Relaxed structures from a DFT study of an O vacancy near the interface of amorphous Al2O3 on amorphous InGaZn4O7

They can include metastable forms and reference structures, such as a clean host or a free molecule. Learned potentials proposed many of the starting structures, and made any amorphous part.

A periodic cell (Al52Ga11In11O154Zn44, charge +2), relaxed in HSE06:
272
Lattice="11 0 0 0 11 0 0 0 25.5228" pbc="T T T"
O 5.55 4.035 0.13
O 8.573 7.794 0.082
Zn 0.562 1.343 0.201
Al 10.705 4.565 0.271
Zn 5.071 8.563 0.333
Zn 2.193 7.028 0.39
Zn 10.526 7.932 0.387
Ga 6.59 0.496 0.605
O 7.055 9.769 0.572
In 7.577 5.823 0.668
O 3.21 8.888 0.723
O 2.995 5.635 1.379
O 6.013 7.207 1.386
Zn 8.626 2.299 1.466
O 3.979 1.89 1.605
O 10.43 1.557 1.801
O 10.903 4.461 2.046
O 6.861 1.398 2.146
O 7.772 3.98 2.063
O 0.887 7.623 2.052
In 7.761 8.45 2.102
In 5.718 3.248 2.275
Zn 4.449 6.54 2.37
O 8.631 6.569 2.461
Zn 1.366 5.695 2.557
Zn 2.386 8.957 2.603
O 1.71 10.759 2.768
Zn 10.769 10.9 2.827
O 9.547 9.366 2.92
Ga 3.064 1.003 2.988
Zn 0.345 2.809 3.135
O 4.863 4.906 3.303
In 8.943 4.856 3.637
Zn 10.552 7.751 3.553
O 3.788 7.944 3.592
O 6.948 9.594 3.599
O 2.201 2.485 3.744
O 4.389 0.062 3.818
Zn 6.288 0.684 3.904
O 5.542 2.584 4.359
O 1.972 5.483 4.427
Zn 5.291 8.95 4.438
Ga 8.62 10.01 4.564
O 10.216 3.413 4.653
In 3.438 3.873 4.655
O 10.257 0.165 4.776
Zn 5.745 5.734 4.843
O 0.925 8.411 4.876
O 10.004 6.308 4.959
Zn 2.609 7.347 5.072
O 7.586 5.067 5.276
O 7.66 0.415 5.356
Zn 0.863 10.3 5.47
O 6.315 7.397 5.555
Zn 4.219 0.483 5.712
In 0.403 4.831 5.718
O 8.927 8.607 5.71
Zn 9.399 1.542 5.943
Ga 8.085 6.888 5.907
O 4.647 4.655 6.095
O 2.386 0.233 6.231
In 6.434 3.234 6.203
O 5.055 9.76 6.185
In 10.704 7.882 6.608
O 1.825 3.594 6.675
O 3.238 7.739 6.853
Zn 6.6 10.821 6.914
O 5.347 1.469 7.004
Zn 1.528 1.683 7.073
O 8.181 2.467 7.143
Zn 5.327 8.162 7.249
O 0.566 6.136 7.422
O 0.692 9.487 7.435
Zn 2.795 9.594 7.454
O 10.699 1.463 7.596
O 8.764 6.944 7.706
Zn 4.697 5.14 7.984
O 6.259 4.051 8.206
Zn 2.329 6.792 8.244
O 6.745 9.637 8.433
Ga 1.984 3.849 8.539
O 5.625 6.771 8.54
Zn 4.241 1.192 8.584
Zn 9.715 2.856 8.557
Zn 0.04 10.83 8.671
Zn 7.01 2.384 8.825
O 2.567 2.135 8.926
Zn 7.322 5.625 8.863
O 3.837 10.309 8.937
Zn 10.276 5.705 8.984
O 3.13 5.131 9.131
In 8.309 8.521 9.149
O 0.415 3.999 9.445
O 8.805 4.465 9.357
O 9.516 10.107 9.707
O 5.693 1.407 9.937
O 2.358 7.746 9.861
O 8.582 2.032 10.088
Zn 5.697 10.242 10.096
O 10.487 7.098 10.298
O 1.169 10.956 10.274
O 7.561 7.078 10.421
Zn 5.545 7.279 10.407
In 2.854 9.611 10.707
Ga 8.58 0.358 10.824
In 2.14 1.687 11.002
Ga 8.45 3.664 11.126
Ga 1.124 7.244 11.094
Zn 3.49 5.104 11.233
O 4.767 8.838 11.252
O 7.197 10.349 11.349
Ga 5.413 2.463 11.404
O 6.63 3.872 11.372
Zn 0.432 4.388 11.412
Zn 10.79 9.931 11.421
O 3.718 3.184 11.571
Zn 9.016 6.925 11.736
O 3.481 0.318 11.831
O 9.625 4.91 11.877
O 4.968 6.134 11.948
O 1.736 5.751 12.086
O 1.22 8.794 12.076
O 9.784 0.381 12.197
O 0.724 2.641 12.195
O 9.433 8.609 12.68
Zn 6.492 5.289 12.779
O 8.489 2.624 12.903
Zn 4.743 7.835 12.982
Zn 7.785 9.568 13.012
O 5.631 1.618 13.141
Ga 10.197 1.922 13.137
Al 4.111 0.536 13.432
O 8.023 6.199 13.637
Zn 0.049 8.536 13.726
Zn 9.686 5.229 13.834
O 3.032 7.506 13.914
Zn 4.274 3.262 14.032
Ga 7.117 2.415 14.096
Al 2.024 6.054 14.08
O 6.356 8.29 14.126
Zn 1.537 2.688 14.207
O 3.175 1.653 14.315
O 6.176 4.051 14.335
O 2.676 4.396 14.324
O 0.258 6.629 14.306
O 4.25 9.979 14.332
O 0.195 1.239 14.467
O 10.54 3.707 14.514
O 7.238 10.625 14.589
Al 2.881 8.918 14.941
O 1.263 9.618 14.862
Al 7.599 7.291 14.976
Al 5.82 9.742 15.227
Al 0.401 10.985 15.588
O 7.832 1.883 15.745
Al 8.164 0.173 15.945
O 9.059 7.796 15.865
Al 5.889 4.731 16.048
O 4.366 5.665 16.034
O 9.738 10.403 15.954
O 4.569 3.232 16.14
O 1.867 6.008 16.095
Al 0.203 6.664 16.127
Al 10.721 3.746 16.234
Al 2.97 4.388 16.22
O 6.9 6.323 16.279
O 5.356 0.153 16.542
O 1.453 3.264 16.457
O 3.217 8.435 16.587
O 10.069 5.4 16.668
O 6.428 8.918 16.688
Al 4.816 1.763 17.049
O 7.366 4.098 16.996
Al 9.748 8.953 16.956
O 0.912 0.501 17.116
O 0.344 8.182 17.094
O 9.869 2.808 17.419
Al 3.483 6.481 17.377
Al 7.864 2.442 17.519
Al 8.409 5.442 17.486
Al 1.62 1.95 17.637
O 7.776 0.091 17.712
Al 6.397 7.504 17.79
Al 1.953 8.664 17.809
O 3.311 1.481 17.906
Al 6.124 10.281 17.949
O 3.121 4.681 18.009
O 6.107 2.303 18.181
O 4.999 6.615 18.42
O 7.736 6.677 18.603
O 2.441 7.208 18.603
O 9.463 9.429 18.654
O 2.292 10.003 18.884
O 5.991 8.87 19.05
O 9.013 4.638 19.105
Al 3.361 0.345 19.233
O 8.571 1.908 19.21
Al 9.842 3.125 19.208
Al 9.001 0.152 19.268
O 1.373 2.649 19.28
O 5.106 0.143 19.372
Al 2.591 4.18 19.602
Al 5.785 3.095 19.695
O 6.416 4.714 20.041
O 1.116 5.315 19.96
Al 5.16 5.947 20.029
Al 10.019 8.438 19.976
O 10.797 0.321 20.108
Al 8.079 5.704 20.148
O 0.734 8.374 20.074
O 4.027 3.085 20.168
Al 2.003 6.955 20.272
Al 1.193 10.071 20.398
O 9.383 6.939 20.46
Al 5.027 8.657 20.506
O 3.555 5.588 20.619
O 7.809 10.752 20.582
O 2.345 0.543 20.736
Al 6.158 0.35 20.848
Al 0.774 1.729 20.815
O 10.523 3.073 20.876
O 3.31 8.378 20.944
O 6.044 2.086 21.148
O 5.854 7.172 21.133
Al 0.467 4.512 21.349
O 9.624 9.172 21.556
O 5.413 9.932 21.656
Al 4.428 2.612 21.854
O 2.081 3.869 21.915
O 8.269 5.64 22.049
O 1.802 6.673 22.085
Al 9.078 7.299 22.16
Al 8.139 9.969 22.156
O 1.069 9.988 22.302
Al 3.252 5.365 22.464
Al 2.378 0.304 22.596
O 4.047 1.087 22.663
O 1.195 1.675 22.684
Al 2.945 8.089 22.699
O 4.713 4.113 22.789
O 7.644 8.221 22.779
O 6.895 0.308 22.91
O 10.691 4.926 22.886
Al 5.97 7.302 23.001
O 4.211 6.864 23.108
Al 8.915 4.646 23.328
O 10.418 7.549 23.284
Al 10.651 9.369 23.288
O 7.506 3.405 23.359
Al 5.065 10.53 23.358
O 3.316 9.829 23.451
Al 1.661 3.252 23.649
Al 0.812 6.388 23.632
Al 7.538 1.71 23.679
O 8.988 10.083 23.765
Al 6.016 4.373 23.97
O 2.249 5.092 24.009
O 6.607 6.009 24.114
O 5.819 8.887 24.091
O 1.94 7.873 24.193
O 3.081 2.773 24.624
Al 7.745 8.991 24.579
O 5.105 0.484 25
O 0.404 3.146 24.978
O 0.3 9.582 25.013
Al 2.122 9.584 24.958
O 9.059 4.726 25.099
O 2.187 0.381 25.258
O 7.955 1.48 25.295
O 0.331 6.155 25.378
Al 3.636 1.389 25.472
Zn 3.537 4.421 25.516

A periodic cell (Al52Ga11In11O154Zn44, charge +1, net moment 1 μB), relaxed in HSE06:
272
Lattice="11 0 0 0 11 0 0 0 25.5228" pbc="T T T"
Al 3.629 1.363 0.021
Zn 3.611 4.431 0.035
O 8.558 7.776 0.099
Zn 0.558 1.348 0.214
O 5.596 4.026 0.151
Al 10.682 4.596 0.336
Zn 2.216 7.003 0.381
Zn 10.512 7.92 0.424
Zn 5.069 8.617 0.36
Ga 6.638 0.52 0.513
O 7.038 9.764 0.579
In 7.543 5.803 0.654
O 3.194 8.866 0.751
Zn 8.634 2.285 1.427
O 3.002 5.633 1.414
O 6.001 7.214 1.385
O 3.988 1.883 1.668
O 10.44 1.556 1.833
O 6.871 1.378 2.103
O 7.79 3.958 2.07
O 10.873 4.491 2.116
O 0.881 7.617 2.081
In 7.752 8.442 2.101
In 5.74 3.222 2.278
Zn 4.462 6.539 2.382
O 8.606 6.559 2.471
Zn 1.372 5.707 2.575
Zn 2.383 8.936 2.619
Zn 10.761 10.893 2.825
O 9.547 9.356 2.927
O 1.707 10.725 2.922
Ga 3.069 0.985 3.033
Zn 0.343 2.801 3.159
O 4.882 4.893 3.304
In 8.954 4.842 3.626
Zn 10.545 7.743 3.565
O 3.799 7.934 3.613
O 6.958 9.582 3.613
O 4.409 0.039 3.835
O 2.197 2.475 3.774
Zn 6.311 0.66 3.861
O 5.558 2.562 4.362
O 1.976 5.479 4.443
Zn 5.295 8.953 4.445
In 3.448 3.873 4.644
Ga 8.633 10.008 4.572
O 10.217 3.399 4.687
O 10.268 0.158 4.784
Zn 5.763 5.728 4.839
O 0.934 8.396 4.885
O 9.99 6.307 4.969
Zn 2.619 7.335 5.083
O 7.669 0.419 5.347
O 7.597 5.046 5.276
Zn 0.925 10.309 5.392
O 6.339 7.385 5.56
Zn 4.256 0.487 5.721
In 0.4 4.834 5.727
O 8.936 8.612 5.73
Zn 9.418 1.555 5.93
Ga 8.112 6.874 5.901
O 4.654 4.651 6.088
O 2.413 0.243 6.223
In 6.451 3.229 6.191
O 5.077 9.755 6.198
In 10.722 7.909 6.614
O 1.825 3.601 6.678
O 3.249 7.742 6.856
Zn 6.627 10.817 6.913
O 5.372 1.467 7.02
Zn 1.534 1.684 7.056
O 8.187 2.457 7.144
Zn 5.34 8.151 7.245
O 0.568 6.152 7.42
O 0.714 9.507 7.43
Zn 2.799 9.6 7.452
O 10.708 1.479 7.593
O 8.767 6.936 7.711
Zn 4.694 5.128 7.978
O 6.261 4.048 8.196
Zn 2.337 6.792 8.24
O 6.764 9.642 8.441
Ga 1.98 3.85 8.537
O 5.616 6.764 8.54
Zn 4.244 1.194 8.584
Zn 9.707 2.861 8.551
Zn 0.04 10.843 8.657
Zn 7.001 2.374 8.812
O 2.568 2.136 8.911
Zn 7.315 5.63 8.851
O 3.844 10.312 8.935
Zn 10.262 5.716 8.973
O 3.128 5.134 9.125
In 8.331 8.522 9.148
O 8.796 4.471 9.346
O 0.407 4.015 9.434
O 9.514 10.128 9.703
O 2.342 7.76 9.849
O 5.693 1.406 9.939
O 8.57 2.043 10.084
Zn 5.706 10.242 10.094
O 10.46 7.125 10.278
O 1.177 10.967 10.258
O 7.55 7.089 10.413
Zn 5.539 7.278 10.406
In 2.854 9.616 10.7
Ga 8.573 0.372 10.831
In 2.148 1.693 10.989
Ga 8.432 3.675 11.117
Ga 1.099 7.265 11.074
Zn 3.48 5.102 11.239
O 4.765 8.841 11.246
Ga 5.411 2.466 11.404
O 6.614 3.886 11.364
Zn 0.417 4.398 11.401
Zn 10.794 9.971 11.412
O 7.188 10.373 11.367
O 3.712 3.18 11.526
Zn 8.992 6.951 11.734
O 3.478 0.316 11.832
O 9.606 4.928 11.853
O 4.954 6.14 11.95
O 1.717 5.772 12.06
O 1.205 8.811 12.059
O 9.795 0.42 12.183
O 0.733 2.653 12.171
O 9.411 8.64 12.667
Zn 6.474 5.29 12.785
O 8.462 2.627 12.901
Zn 4.732 7.846 12.982
Zn 7.754 9.58 13.032
O 5.63 1.623 13.142
Ga 10.191 1.968 13.135
Al 4.114 0.534 13.431
O 8.001 6.226 13.622
Zn 0.028 8.567 13.706
Zn 9.669 5.276 13.805
O 3.014 7.532 13.897
Al 2.015 6.071 14.042
Ga 7.114 2.41 14.122
Zn 4.304 3.254 14.07
O 6.339 8.311 14.116
Zn 1.565 2.687 14.161
O 3.189 1.661 14.306
O 6.183 4.056 14.347
O 2.721 4.428 14.253
O 0.235 6.656 14.26
O 4.225 9.984 14.347
O 0.194 1.248 14.442
O 10.531 3.727 14.411
O 7.212 10.622 14.624
O 1.236 9.622 14.864
Al 7.57 7.304 14.978
Al 2.856 8.921 14.956
Al 5.788 9.743 15.252
Al 0.369 0 15.575
O 7.783 1.872 15.784
O 9.031 7.824 15.856
Al 8.12 0.167 15.995
O 4.355 5.683 16.02
O 1.844 6.013 16.023
O 9.714 10.423 15.977
Al 10.743 3.761 16.126
Al 5.892 4.757 16.061
Al 0.201 6.689 16.081
O 4.583 3.238 16.169
Al 2.966 4.425 16.157
O 1.481 3.261 16.287
O 6.846 6.349 16.254
O 5.316 0.153 16.572
O 10.095 5.409 16.608
O 3.181 8.414 16.602
O 6.342 8.884 16.705
O 7.376 4.133 16.997
Al 9.734 8.958 16.964
O 0.905 0.532 17.083
Al 4.827 1.775 17.109
O 0.326 8.173 17.091
O 9.836 2.85 17.262
Al 3.493 6.489 17.393
Al 1.604 1.999 17.545
Al 7.948 2.516 17.535
Al 8.512 5.371 17.527
O 7.727 10.988 17.745
Al 6.413 7.448 17.796
Al 1.921 8.645 17.837
O 3.07 4.716 17.945
O 3.276 1.54 17.958
Al 6.066 10.232 17.971
O 6.153 2.312 18.221
O 5.008 6.566 18.437
O 7.768 6.594 18.59
O 2.421 7.189 18.631
O 9.492 9.416 18.673
O 2.208 10.029 18.855
O 1.071 2.919 18.958
O 8.774 1.867 19.113
Al 10.169 3.057 19.101
O 9.135 4.546 19.096
O 5.992 8.819 19.082
Al 8.926 0.105 19.255
Al 3.308 0.344 19.255
O 5.062 0.106 19.352
Al 2.496 4.172 19.485
Al 5.726 3.102 19.714
Al 10.034 8.434 20.013
O 3.935 3.114 20.12
O 6.436 4.692 20.064
O 1.134 5.278 20.079
Al 8.167 5.606 20.144
Al 5.178 5.933 20.07
O 0.75 8.39 20.146
O 10.659 0.246 20.298
Al 2.037 6.942 20.333
O 9.386 6.925 20.447
Al 1.187 10.117 20.43
Al 5.022 8.649 20.544
O 3.562 5.593 20.649
O 7.748 10.753 20.585
O 2.417 0.434 20.795
Al 6.097 0.357 20.85
O 10.497 3.012 20.977
O 3.307 8.358 20.98
O 5.909 2.074 21.142
O 5.84 7.166 21.176
Al 0.563 4.358 21.433
Al 10.857 1.424 21.628
O 9.556 9.127 21.584
O 5.36 9.955 21.675
Al 4.269 2.645 21.852
O 8.344 5.585 22.047
O 2.177 3.758 22.057
O 1.83 6.651 22.14
Al 9.061 7.278 22.156
Al 8.087 9.969 22.177
O 0.953 10.079 22.354
Al 3.282 5.351 22.51
Al 2.362 0.314 22.59
O 3.977 1.138 22.748
Al 2.965 8.073 22.744
O 4.725 4.103 22.809
O 7.623 8.177 22.811
O 1.068 1.612 22.944
O 10.772 4.843 22.95
O 6.882 0.296 22.95
Al 5.967 7.268 23.038
O 4.215 6.853 23.165
Al 8.958 4.578 23.337
O 10.412 7.513 23.286
Al 10.609 9.336 23.339
O 7.57 3.351 23.369
Al 5.054 10.574 23.382
Al 7.932 1.611 23.539
O 3.272 9.844 23.47
Al 0.813 6.373 23.656
Al 1.672 3.298 23.795
O 8.957 10.041 23.799
Al 6.08 4.275 23.956
O 2.282 5.111 24.084
O 6.615 5.948 24.109
O 5.797 8.873 24.102
O 1.922 7.886 24.212
Al 7.709 8.959 24.592
O 3.073 2.77 24.741
Al 2.102 9.586 24.992
O 5.063 0.429 25.056
O 0.419 3.182 25.102
O 9.067 4.735 25.117
O 0.275 9.564 25.054
O 8.031 1.458 25.259
O 2.179 0.351 25.417
O 0.333 6.164 25.414

A periodic cell (Al52Ga11In11O154Zn44), relaxed in HSE06:
272
Lattice="11 0 0 0 11 0 0 0 25.5228" pbc="T T T"
Al 3.63 1.358 0.025
Zn 3.626 4.426 0.015
Zn 0.533 1.333 0.117
O 5.603 4.014 0.15
O 8.551 7.757 0.107
Al 10.686 4.604 0.342
Ga 6.688 0.534 0.431
Zn 2.241 6.987 0.361
Zn 10.513 7.915 0.389
Zn 5.083 8.645 0.369
In 7.547 5.8 0.632
O 7.032 9.761 0.575
O 3.203 8.862 0.763
Zn 8.644 2.298 1.355
O 3.015 5.625 1.411
O 6.011 7.214 1.39
O 3.988 1.882 1.675
O 10.455 1.557 1.8
O 7.805 3.962 2.05
O 6.883 1.373 2.054
O 10.872 4.501 2.127
O 0.893 7.612 2.085
In 7.757 8.441 2.091
In 5.758 3.209 2.249
Zn 4.477 6.53 2.371
O 8.628 6.568 2.487
Zn 1.385 5.707 2.565
Zn 2.392 8.912 2.607
Zn 10.724 10.901 2.761
O 9.556 9.349 2.921
Ga 3.079 0.98 3.029
O 1.698 10.698 3.036
Zn 0.343 2.795 3.137
O 4.898 4.882 3.293
Zn 10.538 7.719 3.54
In 8.964 4.832 3.611
O 3.817 7.922 3.615
O 6.977 9.581 3.614
O 4.417 0.03 3.831
Zn 6.328 0.647 3.816
O 2.197 2.461 3.777
O 5.581 2.548 4.342
O 1.984 5.472 4.439
Zn 5.32 8.934 4.438
In 3.461 3.867 4.616
Ga 8.656 10.008 4.571
O 10.229 3.397 4.681
O 10.285 0.16 4.758
Zn 5.783 5.714 4.827
O 0.953 8.398 4.87
O 9.989 6.315 4.977
Zn 2.635 7.321 5.079
Zn 1.051 10.352 5.132
O 7.684 0.42 5.336
O 7.61 5.026 5.268
O 6.361 7.369 5.554
Zn 4.266 0.462 5.721
In 0.404 4.835 5.723
O 8.945 8.623 5.752
Zn 9.43 1.542 5.922
Ga 8.139 6.863 5.893
O 4.657 4.639 6.072
O 2.41 0.219 6.208
In 6.461 3.215 6.173
O 5.106 9.742 6.187
In 10.758 7.952 6.59
O 1.81 3.584 6.676
O 3.255 7.731 6.855
Zn 6.645 10.812 6.901
O 5.374 1.458 7.015
Zn 1.521 1.661 7.037
O 8.191 2.445 7.14
Zn 5.331 8.139 7.234
O 0.564 6.165 7.406
O 0.746 9.445 7.542
Zn 2.755 9.587 7.46
O 10.702 1.466 7.597
O 8.745 6.914 7.716
Zn 4.693 5.12 7.963
O 6.265 4.046 8.178
Zn 2.327 6.793 8.243
O 6.774 9.657 8.447
Zn 9.702 2.858 8.547
Ga 1.977 3.834 8.53
O 5.609 6.76 8.537
Zn 4.239 1.182 8.576
Zn 0.038 10.834 8.66
Zn 6.993 2.371 8.803
Zn 7.317 5.633 8.83
O 2.56 2.119 8.903
O 3.84 10.299 8.925
Zn 10.257 5.723 8.952
O 3.125 5.122 9.11
In 8.335 8.516 9.131
O 8.794 4.471 9.346
O 0.404 4.016 9.425
O 9.504 10.126 9.711
O 5.684 1.409 9.935
O 2.373 7.729 9.874
O 8.56 2.044 10.081
Zn 5.708 10.242 10.094
O 10.462 7.114 10.28
O 1.175 10.967 10.268
O 7.548 7.097 10.41
Zn 5.537 7.277 10.404
In 2.851 9.612 10.695
Ga 8.564 0.374 10.832
In 2.144 1.692 10.991
Ga 8.422 3.677 11.112
Ga 1.098 7.26 11.077
Zn 3.474 5.105 11.234
O 4.766 8.843 11.246
Ga 5.403 2.466 11.403
O 6.604 3.889 11.364
Zn 0.406 4.4 11.391
Zn 10.787 9.972 11.412
O 7.172 10.396 11.384
O 3.703 3.181 11.507
Zn 8.987 6.954 11.733
O 3.479 0.312 11.83
O 9.597 4.925 11.856
O 4.948 6.143 11.951
O 1.711 5.766 12.064
O 1.198 8.81 12.054
O 9.791 0.428 12.178
O 0.726 2.658 12.169
O 9.405 8.648 12.664
Zn 6.466 5.29 12.791
O 8.452 2.628 12.9
Zn 4.728 7.851 12.986
Zn 7.746 9.586 13.038
O 5.622 1.628 13.144
Ga 10.183 1.974 13.136
Al 4.11 0.531 13.431
O 7.995 6.232 13.623
Zn 0.022 8.571 13.705
Zn 9.66 5.272 13.809
O 3.007 7.534 13.902
Al 2.006 6.071 14.048
Ga 7.11 2.411 14.129
Zn 4.301 3.25 14.092
O 6.338 8.324 14.116
Zn 1.556 2.688 14.168
O 2.716 4.427 14.249
O 3.179 1.659 14.298
O 0.221 6.659 14.25
O 0.191 1.239 14.429
O 10.516 3.72 14.421
O 6.177 4.058 14.352
O 4.221 9.985 14.358
O 7.208 10.636 14.628
O 1.231 9.623 14.863
Al 7.564 7.309 14.983
Al 2.85 8.919 14.97
Al 5.787 9.756 15.265
Al 0.359 0 15.574
O 7.782 1.88 15.788
O 9.035 7.818 15.858
Al 8.117 0.175 16.007
O 4.338 5.685 16.017
O 1.822 6.013 16.007
O 9.705 10.417 15.971
Al 10.738 3.756 16.139
Al 5.885 4.767 16.069
Al 0.181 6.698 16.075
O 4.577 3.238 16.175
Al 2.951 4.434 16.157
O 6.813 6.363 16.242
O 1.477 3.257 16.281
O 5.32 0.157 16.578
O 10.094 5.406 16.609
O 3.165 8.413 16.618
O 6.361 8.894 16.708
O 7.378 4.143 16.997
Al 9.724 8.961 16.976
O 0.886 0.549 17.076
Al 4.824 1.777 17.126
O 0.318 8.176 17.092
O 9.829 2.85 17.277
Al 3.491 6.495 17.403
Al 1.603 2.001 17.553
Al 7.943 2.519 17.551
Al 8.531 5.353 17.553
O 7.731 0.002 17.752
Al 6.412 7.447 17.796
O 3.055 4.728 17.937
Al 1.902 8.65 17.866
O 3.272 1.532 17.961
Al 6.076 10.241 17.991
O 6.147 2.326 18.226
O 5.01 6.552 18.434
O 7.77 6.589 18.581
O 2.413 7.187 18.64
O 9.491 9.427 18.681
O 1.073 2.94 18.948
O 2.175 10.055 18.851
O 8.751 1.881 19.13
Al 10.172 3.045 19.138
O 9.144 4.55 19.106
O 5.975 8.81 19.076
Al 8.939 0.121 19.299
Al 3.307 0.336 19.268
O 5.067 0.109 19.356
Al 2.493 4.179 19.48
Al 5.723 3.102 19.731
Al 10.029 8.452 20.031
O 3.931 3.129 20.106
O 6.443 4.693 20.07
O 1.146 5.277 20.103
Al 5.183 5.934 20.076
O 0.746 8.423 20.143
Al 8.173 5.606 20.159
Al 2.04 6.956 20.347
O 10.592 0.281 20.362
Al 1.123 10.19 20.446
O 9.365 6.947 20.452
Al 5.025 8.652 20.554
O 7.725 10.717 20.574
O 3.569 5.598 20.655
O 2.42 0.438 20.797
Al 6.099 0.36 20.883
O 10.49 3.022 20.976
O 3.314 8.345 20.976
O 5.878 2.074 21.152
O 5.848 7.166 21.177
Al 0.587 4.311 21.434
O 9.562 9.128 21.613
O 5.327 9.964 21.681
Al 10.509 1.454 21.851
Al 4.22 2.661 21.856
O 2.217 3.73 22.065
O 8.376 5.569 22.055
O 1.835 6.661 22.146
Al 9.058 7.274 22.173
Al 8.116 10.013 22.202
O 0.962 10.059 22.369
Al 3.297 5.359 22.515
Al 2.312 0.35 22.58
Al 2.963 8.093 22.744
O 3.944 1.153 22.761
O 4.729 4.109 22.813
O 7.619 8.161 22.819
O 6.898 0.292 22.949
O 1.017 1.616 22.996
O 10.814 4.815 22.961
Al 5.965 7.265 23.044
O 4.212 6.865 23.165
Al 8.984 4.524 23.323
O 10.418 7.499 23.299
Al 10.61 9.33 23.343
Al 8.135 1.588 23.432
O 7.582 3.34 23.374
Al 5.047 10.594 23.379
O 3.266 9.856 23.485
Al 0.822 6.362 23.652
Al 1.661 3.284 23.797
O 8.959 9.987 23.842
Al 6.107 4.245 23.942
O 2.294 5.112 24.084
O 6.601 5.937 24.114
O 5.793 8.867 24.105
O 1.927 7.887 24.22
Al 7.696 8.934 24.587
O 3.063 2.764 24.754
Al 2.114 9.588 24.993
O 5.065 0.429 25.056
O 0.434 3.199 25.131
O 9.082 4.736 25.11
O 0.284 9.568 25.066
O 8.091 1.448 25.204
O 0.347 6.165 25.42
O 2.185 0.336 25.489
